Relaxed surfaces of FePd (P4/nmm)

Miller indices refer to the conventional cell with roughly a = 2.8 Å, c = 7.1 Å. A slab's termination, or an adsorbate's site, needn't be the most stable one. Unless it was free, the lattice is the bulk crystal's, which may come from another functional.

A (001) slab with F added as an adsorbate (1 F, 20 Fe and 20 Pd atoms, net moment 69 μB), relaxed in r2SCAN with the first 20 atoms held:
41
Lattice="2.861 5.7221 0 -5.7221 2.861 0 0 0 25.691" pbc="T T F"
Pd -3.576 2.146 5.88
Pd -0.715 2.146 5.88
Pd -3.576 5.007 5.88
Pd -0.715 5.007 5.88
Pd 2.146 5.007 5.88
Fe -5.007 3.576 7.459
Fe -2.146 3.576 7.459
Fe 0.715 3.576 7.459
Fe -2.146 6.437 7.459
Fe 0.715 6.437 7.459
Fe -3.576 2.146 8.998
Fe -0.715 2.146 8.998
Fe -3.576 5.007 8.998
Fe -0.715 5.007 8.998
Fe 2.146 5.007 8.998
Pd -5.007 3.576 10.591
Pd -2.146 3.576 10.591
Pd 0.715 3.576 10.591
Pd -2.146 6.437 10.591
Pd 0.715 6.437 10.591
Pd -3.576 2.146 12.6
Pd -0.718 2.146 12.596
Pd -3.577 5.004 12.596
Pd -0.715 5.01 12.596
Pd 2.149 5.006 12.596
Fe -5.012 3.578 14.194
Fe -2.144 3.581 14.194
Fe 0.715 3.576 14.178
Fe -2.147 6.432 14.194
Fe 0.72 6.436 14.194
Fe -3.576 2.146 15.671
Fe -0.692 2.145 15.734
Fe -3.576 5.03 15.734
Fe -0.716 4.983 15.734
Fe 2.122 5.007 15.734
Pd -4.993 3.576 17.278
Pd -2.146 3.563 17.278
Pd 0.715 3.576 17.323
Pd 0.702 6.438 17.278
Pd -2.146 6.451 17.278
F -3.576 2.146 18.631

A (001) slab with F added as an adsorbate (1 F, 20 Fe and 20 Pd atoms, net moment 69 μB), relaxed in r2SCAN with the first 20 atoms held:
41
Lattice="2.861 5.7221 0 -5.7221 2.861 0 0 0 25.691" pbc="T T F"
Pd -3.576 2.146 5.88
Pd -0.715 2.146 5.88
Pd -3.576 5.007 5.88
Pd -0.715 5.007 5.88
Pd 2.146 5.007 5.88
Fe -5.007 3.576 7.459
Fe -2.146 3.576 7.459
Fe 0.715 3.576 7.459
Fe -2.146 6.437 7.459
Fe 0.715 6.437 7.459
Fe -3.576 2.146 8.998
Fe -0.715 2.146 8.998
Fe -3.576 5.007 8.998
Fe -0.715 5.007 8.998
Fe 2.146 5.007 8.998
Pd -5.007 3.576 10.591
Pd -2.146 3.576 10.591
Pd 0.715 3.576 10.591
Pd -2.146 6.437 10.591
Pd 0.715 6.437 10.591
Pd -3.577 2.149 12.597
Pd -0.709 2.144 12.599
Pd -3.583 5.008 12.6
Pd -0.715 5.004 12.597
Pd 2.145 5.006 12.593
Fe -5.01 3.57 14.211
Fe -2.145 3.576 14.185
Fe 0.717 3.582 14.211
Fe -2.147 6.441 14.184
Fe 0.716 6.435 14.183
Fe -3.594 2.137 15.732
Fe -0.743 2.148 15.706
Fe -3.547 5.005 15.7
Fe -0.697 5.015 15.732
Fe 2.145 5.007 15.745
Pd -5.011 3.592 17.283
Pd -2.147 3.576 17.284
Pd 0.722 3.561 17.284
Pd -2.138 6.429 17.301
Pd 0.706 6.445 17.303
F 0.805 2.145 18.925

A (001) slab (20 Fe and 20 Pd atoms, net moment 68.7 μB), relaxed in r2SCAN with the first 20 atoms held:
40
Lattice="2.861 5.7221 0 -5.7221 2.861 0 0 0 25.691" pbc="T T F"
Pd -3.576 2.146 5.88
Pd -0.715 2.146 5.88
Pd -3.576 5.007 5.88
Pd -0.715 5.007 5.88
Pd 2.146 5.007 5.88
Fe -5.007 3.576 7.459
Fe -2.146 3.576 7.459
Fe 0.715 3.576 7.459
Fe -2.146 6.437 7.459
Fe 0.715 6.437 7.459
Fe -3.576 2.146 8.998
Fe -0.715 2.146 8.998
Fe -3.576 5.007 8.998
Fe -0.715 5.007 8.998
Fe 2.146 5.007 8.998
Pd -5.007 3.576 10.591
Pd -2.146 3.576 10.591
Pd 0.715 3.576 10.591
Pd -2.146 6.437 10.591
Pd 0.715 6.437 10.591
Pd -3.576 2.146 12.6
Pd -0.716 2.146 12.601
Pd -3.576 5.006 12.601
Pd -0.715 5.007 12.601
Pd 2.146 5.007 12.601
Fe -5.007 3.577 14.193
Fe -2.145 3.577 14.193
Fe 0.715 3.576 14.19
Fe -2.146 6.437 14.193
Fe 0.716 6.437 14.193
Fe -3.576 2.146 15.735
Fe -0.715 2.147 15.737
Fe -3.578 5.008 15.737
Fe -0.714 5.006 15.737
Fe 2.145 5.005 15.737
Pd -5.007 3.575 17.313
Pd -2.147 3.577 17.313
Pd 0.715 3.576 17.316
Pd -2.144 6.437 17.313
Pd 0.716 6.439 17.313
